Relaxed surfaces of PrRu4B4 (P42/n)

Miller indices refer to the conventional cell with roughly a = 7.5 Å, c = 4.0 Å. A slab's termination, or an adsorbate's site, needn't be the most stable one. Unless it was free, the lattice is the bulk crystal's, which may come from another functional.

A (110) slab (32 B, 8 Pr and 32 Ru atoms), relaxed in LDA:
72
Lattice="7.9136 0 0 0 10.5129 0 0 0 26.0729" pbc="T T F"
Pr 2.663 0.015 8.021
Pr 1.294 5.271 8.021
B 2.503 2.676 8.602
B 1.454 7.932 8.602
B 6.478 2.574 8.773
B 5.392 7.83 8.773
Ru 0.572 2.455 9.142
Ru 4.46 2.461 9.125
Ru 3.384 7.712 9.142
Ru 7.411 7.717 9.125
B 0.55 0.581 10.078
B 3.407 5.838 10.078
B 4.488 0.675 10.227
B 7.382 5.931 10.227
Ru 2.515 3.92 10.304
Ru 6.5 3.969 10.281
Ru 1.442 9.177 10.304
Ru 5.37 9.226 10.281
Ru 6.501 1.252 10.516
B 4.515 4.522 10.462
Ru 5.37 6.508 10.516
B 7.356 9.778 10.462
Ru 2.505 1.303 10.631
Ru 1.451 6.559 10.631
B 0.555 4.599 10.664
B 3.402 9.855 10.664
Ru 4.501 2.761 11.704
Ru 7.37 8.017 11.704
Ru 0.55 2.798 11.758
Ru 3.407 8.055 11.758
B 6.48 2.377 12.331
B 5.39 7.633 12.331
B 2.53 2.391 12.439
B 1.427 7.647 12.439
Pr 3.088 5.247 12.997
Pr 0.868 10.503 12.997
Pr 4.825 0.01 13.076
Pr 7.045 5.266 13.076
B 5.384 2.866 13.633
B 6.486 8.122 13.633
B 1.434 2.88 13.742
B 2.523 8.136 13.742
Ru 7.364 2.458 14.315
Ru 4.507 7.714 14.315
Ru 3.413 2.495 14.369
Ru 0.544 7.752 14.369
B 7.359 0.658 15.409
Ru 5.408 3.954 15.442
B 4.511 5.914 15.409
Ru 6.462 9.21 15.442
B 3.399 0.734 15.611
Ru 1.413 4.005 15.557
B 0.558 5.991 15.611
Ru 2.544 9.261 15.557
Ru 1.413 1.287 15.792
Ru 5.399 1.336 15.769
B 3.425 4.581 15.846
Ru 2.544 6.544 15.792
Ru 6.472 6.593 15.769
B 0.532 9.838 15.846
B 7.364 4.675 15.995
B 4.507 9.932 15.995
Ru 3.454 2.796 16.948
Ru 7.341 2.801 16.931
Ru 0.503 8.052 16.948
Ru 4.529 8.058 16.931
B 1.435 2.683 17.3
B 2.522 7.939 17.3
B 5.411 2.581 17.471
B 6.46 7.837 17.471
Pr 5.251 5.242 18.052
Pr 6.62 10.498 18.052

A (110) slab (16 B, 4 Pr and 16 Ru atoms), relaxed in LDA with the first 12 atoms held:
36
Lattice="3.9568 0 0 0 10.5129 0 0 0 25.4307" pbc="T T F"
B 0.557 4.614 10.642
B 3.4 9.871 10.642
Ru 0.556 2.816 11.73
Ru 3.401 8.073 11.73
B 2.535 2.394 12.394
B 1.422 7.651 12.394
Pr 0.989 0 13.036
Pr 2.968 5.256 13.036
B 1.422 2.862 13.679
B 2.535 8.119 13.679
Ru 3.401 2.44 14.343
Ru 0.556 7.697 14.343
Pr 2.718 0.036 7.973
Pr 1.238 5.293 7.973
B 2.522 2.712 8.553
B 1.434 7.968 8.553
Ru 0.553 2.448 9.078
Ru 3.404 7.705 9.078
B 0.555 0.646 10.128
B 3.401 5.902 10.128
Ru 2.539 3.954 10.235
Ru 1.417 9.21 10.235
Ru 2.534 1.322 10.582
Ru 1.423 6.578 10.582
Ru 1.437 3.933 15.52
Ru 2.52 9.19 15.52
B 3.41 0.646 15.606
B 0.547 5.902 15.606
Ru 1.436 1.22 15.733
Ru 2.521 6.477 15.733
B 3.419 4.528 15.836
B 0.538 9.784 15.836
Ru 3.423 2.675 16.89
Ru 0.534 7.932 16.89
B 1.444 2.597 17.234
B 2.512 7.854 17.234

A (100) slab (32 B, 8 Pr and 32 Ru atoms), relaxed in LDA:
72
Lattice="7.4337 0 0 0 7.9136 0 0 0 30.4275" pbc="T T F"
Pr 1.827 6.572 8.043
Ru 6.542 5.403 8.704
Ru 6.518 1.412 8.768
Ru 4.771 3.404 9.045
Ru 4.775 7.36 8.975
B 4.138 1.426 9.053
B 4.133 5.384 9.062
B 6.772 3.413 9.461
B 6.799 7.34 9.455
B 0.635 4.529 9.812
B 0.591 0.572 9.938
B 3.307 2.521 10.176
B 3.484 6.5 10.291
Ru 2.649 0.535 10.366
Ru 2.659 4.546 10.359
Ru 0.801 2.552 10.644
Ru 0.782 6.489 10.723
Pr 5.555 1.031 11.539
Pr 5.6 4.98 11.541
Ru 2.913 2.539 12.279
Ru 2.917 6.501 12.295
Ru 1.056 0.568 12.535
Ru 1.071 4.523 12.55
B 0.302 2.55 12.701
B 0.309 6.5 12.78
B 3.083 0.573 13.085
B 3.109 4.51 13.053
B 4.349 3.407 13.633
B 4.336 7.367 13.656
B 7.161 1.437 13.968
B 7.178 5.38 14
Ru 6.386 3.41 14.14
Ru 6.386 7.369 14.156
Ru 4.505 1.432 14.411
Ru 4.497 5.389 14.414
Pr 1.859 3.008 15.197
Pr 1.858 6.965 15.23
Ru 6.654 1.433 16.014
Ru 6.646 5.389 16.017
Ru 4.765 3.412 16.271
Ru 4.765 7.367 16.287
B 3.972 1.423 16.428
B 3.99 5.394 16.459
B 6.814 3.41 16.771
B 6.802 7.363 16.795
B 0.634 4.53 17.343
B 0.608 0.554 17.374
B 3.408 2.543 17.647
B 3.415 6.507 17.727
Ru 2.646 0.566 17.878
Ru 2.661 4.525 17.892
Ru 0.8 2.544 18.132
Ru 0.804 6.496 18.149
Pr 5.55 1.023 18.886
Pr 5.596 4.988 18.888
Ru 2.935 2.532 19.705
Ru 2.916 6.509 19.784
Ru 1.058 0.589 20.068
B 0.233 2.543 20.136
Ru 1.068 4.491 20.061
B 0.409 6.477 20.251
B 3.126 4.529 20.489
B 3.082 0.572 20.615
B 4.351 3.383 20.972
B 4.379 7.37 20.967
B 7.018 1.427 21.366
B 7.012 5.383 21.374
Ru 6.38 7.361 21.382
Ru 6.376 3.403 21.452
Ru 4.608 1.446 21.724
Ru 4.633 5.369 21.66
Pr 1.889 2.616 22.384

A (130) slab (40 B, 10 Pr and 40 Ru atoms), relaxed in LDA:
90
Lattice="3.9568 0 0 0 23.5075 0 0 0 26.3745" pbc="T T F"
B 3.416 7.415 8.142
B 2.52 11.151 8.103
B 0.541 19.169 8.142
B 1.437 22.905 8.103
Ru 3.416 0.023 8.261
Ru 0.541 11.776 8.261
Ru 1.429 1.822 8.527
Pr 2.899 4.65 8.541
Ru 2.528 13.575 8.527
Pr 1.058 16.404 8.541
Ru 1.432 7.506 8.583
Ru 2.525 19.26 8.583
B 1.432 9.996 8.824
B 2.525 21.75 8.824
Ru 3.409 9.372 8.927
Ru 0.548 21.126 8.927
B 3.398 1.764 9.324
B 0.559 13.518 9.324
B 0.576 2.888 10.07
B 3.381 14.641 10.07
B 1.436 6.364 10.334
B 2.521 18.118 10.334
Ru 3.416 7.105 10.397
Ru 0.541 18.859 10.397
Ru 1.445 8.94 10.744
Ru 2.511 20.694 10.744
Ru 2.542 2.791 10.927
Pr 2.84 11.749 10.872
Ru 1.414 14.545 10.927
Pr 1.117 23.503 10.872
Ru 0.561 4.627 11.231
Ru 3.396 16.38 11.231
B 2.534 5.389 11.327
B 1.423 17.142 11.327
B 3.418 8.925 11.483
B 0.539 20.679 11.483
B 0.569 9.9 12.452
B 3.388 21.653 12.452
B 2.546 1.653 12.704
B 1.411 13.407 12.704
Ru 0.566 2.441 12.774
Ru 3.39 14.195 12.774
Ru 2.547 4.304 13.123
Ru 1.409 16.058 13.123
Pr 0.952 7.052 13.187
Pr 3.005 18.806 13.187
Ru 2.547 9.8 13.251
Ru 1.409 21.554 13.251
Ru 0.566 11.663 13.601
Ru 3.39 23.417 13.601
B 1.411 0.698 13.67
B 2.546 12.452 13.67
B 0.569 4.205 13.923
B 3.388 15.959 13.923
B 3.418 5.179 14.892
B 0.539 16.933 14.892
B 2.534 8.716 15.048
B 1.423 20.47 15.048
Ru 0.561 9.478 15.143
Ru 3.396 21.232 15.143
Ru 2.542 11.314 15.447
Ru 1.414 23.067 15.447
Pr 2.84 2.355 15.503
Pr 1.117 14.109 15.503
Ru 1.445 5.164 15.63
Ru 2.511 16.918 15.63
Ru 3.416 6.999 15.978
B 1.436 7.741 16.041
Ru 0.541 18.753 15.978
B 2.521 19.494 16.041
B 0.576 11.217 16.304
B 3.381 22.971 16.304
B 0.559 0.586 17.051
B 3.398 12.34 17.051
Ru 3.409 4.732 17.447
Ru 0.548 16.486 17.447
B 1.432 4.108 17.55
B 2.525 15.862 17.55
Ru 2.528 0.529 17.847
Ru 1.432 6.598 17.792
Pr 2.899 9.454 17.834
Ru 1.429 12.283 17.847
Ru 2.525 18.352 17.792
Pr 1.058 21.208 17.834
Ru 0.541 2.328 18.114
Ru 3.416 14.082 18.114
B 3.416 6.689 18.232
B 0.541 18.443 18.232
B 2.52 2.954 18.272
B 1.437 14.707 18.272

A (120) slab (32 B, 8 Pr and 32 Ru atoms), relaxed in LDA with the first 29 atoms held:
72
Lattice="3.9568 0 0 0 16.6223 0 0 0 29.4498" pbc="T T F"
Ru 0.556 4.623 11.997
Ru 3.401 2.026 12.466
Ru 2.534 6.414 12.595
B 1.422 2.789 12.657
B 0.557 12.061 12.767
Pr 0.989 9.142 13.063
B 0.557 6.224 13.359
Ru 2.534 11.87 13.53
B 1.422 15.495 13.469
Ru 3.401 16.259 13.659
Ru 0.556 13.661 14.128
Ru 1.423 1.428 14.257
B 2.535 14.425 14.319
B 3.4 7.074 14.429
Pr 2.968 4.156 14.725
B 3.4 1.237 15.021
B 2.535 10.509 15.131
Ru 1.423 6.884 15.193
Ru 0.556 11.272 15.321
Ru 3.401 8.674 15.791
Ru 2.534 13.063 15.919
B 1.422 9.438 15.981
B 0.557 2.087 16.091
Pr 0.989 15.791 16.387
B 0.557 12.873 16.683
B 1.422 5.522 16.793
Ru 2.534 1.897 16.855
Ru 3.401 6.286 16.984
Ru 0.556 3.688 17.453
B 3.413 10.249 8.104
Pr 3.156 7.524 8.278
Ru 1.43 10.232 8.586
B 2.515 13.931 8.605
Ru 0.534 14.527 8.847
Ru 3.404 12.051 9.169
B 1.426 12.694 9.183
Ru 2.522 16.273 9.371
B 0.547 5.262 9.638
Pr 0.938 2.485 9.78
B 1.426 8.839 10.117
B 0.554 16.107 10.139
Ru 2.537 5.216 10.216
Ru 3.404 9.608 10.342
Ru 0.568 7.008 10.806
Ru 1.433 11.381 10.924
B 2.538 7.768 11.014
B 3.38 0.453 11.072
Pr 2.877 14.119 11.438
B 3.406 11.244 11.672
B 2.538 3.85 11.794
Ru 1.417 0.254 11.874
B 2.536 4.44 17.644
Ru 1.42 8.05 17.569
B 3.429 13.707 17.803
Pr 2.838 10.802 17.992
B 3.387 7.828 18.393
Ru 1.464 13.606 18.518
B 2.551 0.635 18.611
Ru 0.562 1.268 18.616
Ru 2.544 3.062 19.206
Ru 3.443 15.377 19.181
B 0.561 8.826 19.298
B 1.462 16.047 19.287
B 0.558 3.075 19.656
Pr 1.041 5.861 19.658
Ru 2.543 8.654 20.077
Ru 3.436 12.824 20.193
B 1.46 12.242 20.289
Ru 0.561 10.386 20.593
B 2.532 10.967 20.807
Ru 1.472 14.57 20.853
B 3.448 14.616 21.198

A (210) slab (32 B, 8 Pr and 32 Ru atoms), relaxed in LDA with the first 29 atoms held:
72
Lattice="3.9568 0 0 0 16.6223 0 0 0 29.1537" pbc="T T F"
B 0.557 2.641 12.103
B 3.4 4.008 12.064
Ru 0.556 0.592 12.566
Ru 1.423 4.504 12.675
B 2.535 11.655 12.767
Pr 0.989 14.129 12.915
B 2.535 16.603 13.063
Ru 1.423 7.131 13.154
Ru 0.556 11.044 13.263
B 0.557 8.994 13.727
B 3.4 7.628 13.765
Ru 3.401 5.578 14.228
Ru 2.534 9.491 14.337
B 1.422 0.019 14.429
Pr 2.968 2.493 14.577
B 1.422 4.968 14.725
Ru 2.534 12.118 14.816
Ru 3.401 16.031 14.926
B 0.557 12.615 15.427
B 3.4 13.981 15.389
Ru 0.556 10.565 15.89
Ru 1.423 14.478 16
B 2.535 5.006 16.091
Pr 0.989 7.48 16.239
B 2.535 9.954 16.387
Ru 1.423 0.482 16.479
Ru 0.556 4.395 16.588
B 3.4 0.979 17.089
B 0.557 2.345 17.051
B 1.463 13.05 7.993
Pr 2.555 15.8 8.135
Ru 3.434 12.783 8.339
Ru 2.537 8.751 8.404
B 0.572 9.331 8.824
B 3.403 10.656 8.791
Ru 1.443 11.157 9.275
Ru 0.556 7.322 9.382
B 2.526 1.524 9.517
Pr 1.171 4.175 9.728
B 2.536 6.765 9.687
Ru 0.55 1.063 9.914
Ru 1.435 13.756 9.938
B 3.415 14.262 10.431
B 0.552 15.656 10.374
Ru 3.408 12.18 10.869
Ru 2.535 16.151 11.008
B 1.426 6.667 11.11
Pr 2.956 9.147 11.306
B 1.427 11.626 11.38
Ru 2.536 2.145 11.49
Ru 3.39 6.033 11.558
Ru 2.534 2.847 17.563
Ru 3.402 15.585 17.603
B 1.442 9.946 17.766
Pr 2.977 12.463 17.843
B 1.434 14.934 18.039
Ru 2.527 5.453 18.203
Ru 3.433 9.421 18.283
B 0.55 5.939 18.722
B 3.423 7.31 18.898
Ru 0.54 3.839 19.14
Ru 1.455 7.833 19.201
Pr 1.338 0.791 19.412
B 2.515 3.572 19.483
B 2.544 14.82 19.464
Ru 1.452 10.484 19.845
Ru 0.567 14.305 19.777
B 3.414 10.963 20.325
B 0.574 12.298 20.323
Ru 3.442 8.869 20.769
Ru 2.544 12.865 20.752
B 1.465 8.66 21.061

A (310) slab (40 B, 10 Pr and 40 Ru atoms), relaxed in LDA:
90
Lattice="3.9568 0 0 0 23.5075 0 0 0 26.4681" pbc="T T F"
Ru 2.538 1.181 8
Ru 1.419 12.935 8
B 1.464 5.507 8.198
B 2.493 17.261 8.198
B 0.57 1.694 8.496
Ru 3.436 5.179 8.493
B 3.387 13.448 8.496
Ru 0.521 16.933 8.493
B 3.404 3.011 8.648
B 0.552 14.765 8.648
Pr 2.612 8.252 8.689
Pr 1.344 20.005 8.689
Ru 3.396 11.379 8.772
Ru 0.561 23.133 8.772
B 1.414 10.817 9.004
B 2.543 22.571 9.004
Ru 1.443 3.437 9.192
Ru 2.514 15.191 9.192
Ru 1.435 5.919 10.217
Ru 2.522 17.672 10.217
B 2.525 10.504 10.397
B 1.431 22.257 10.397
Ru 0.558 9.783 10.743
Ru 3.399 21.536 10.743
B 3.411 6.356 10.754
B 0.546 18.11 10.754
Pr 2.953 1.166 10.939
Ru 3.409 4.225 10.904
B 0.559 7.717 10.94
Pr 1.004 12.92 10.939
Ru 0.548 15.978 10.904
B 3.398 19.471 10.94
B 1.425 3.625 11.342
B 2.532 15.378 11.342
Ru 2.538 8.113 11.651
Ru 1.418 19.867 11.651
Ru 2.54 10.655 12.477
Ru 1.417 22.408 12.477
B 2.537 3.491 12.711
B 1.42 15.245 12.711
Ru 0.562 2.791 13.142
Ru 3.395 14.545 13.142
Pr 0.836 5.877 13.234
B 0.561 11.065 13.174
Pr 3.121 17.631 13.234
B 3.396 22.819 13.174
B 0.561 0.688 13.294
Ru 0.562 8.963 13.326
B 3.396 12.442 13.294
Ru 3.395 20.717 13.326
B 2.537 8.262 13.757
B 1.42 20.016 13.757
Ru 2.54 1.099 13.991
Ru 1.417 12.853 13.991
Ru 2.538 3.641 14.817
Ru 1.418 15.394 14.817
B 1.425 8.129 15.126
B 2.532 19.883 15.126
B 0.559 4.037 15.528
Pr 2.953 10.588 15.529
B 3.398 15.79 15.528
Pr 1.004 22.342 15.529
Ru 3.409 7.529 15.564
Ru 0.548 19.283 15.564
Ru 0.558 1.971 15.725
B 3.411 5.398 15.714
Ru 3.399 13.725 15.725
B 0.546 17.152 15.714
B 2.525 1.25 16.071
B 1.431 13.004 16.071
Ru 1.435 5.835 16.251
Ru 2.522 17.589 16.251
Ru 1.443 8.316 17.277
Ru 2.514 20.07 17.277
B 1.414 0.937 17.464
B 2.543 12.691 17.464
Ru 3.396 0.375 17.696
Ru 0.561 12.129 17.696
Pr 2.612 3.502 17.779
B 3.404 8.742 17.82
Pr 1.344 15.256 17.779
B 0.552 20.496 17.82
Ru 3.436 6.574 17.975
B 0.57 10.06 17.972
Ru 0.521 18.328 17.975
B 3.387 21.814 17.972
B 1.464 6.247 18.27
B 2.493 18 18.27
Ru 2.538 10.573 18.468
Ru 1.419 22.326 18.468
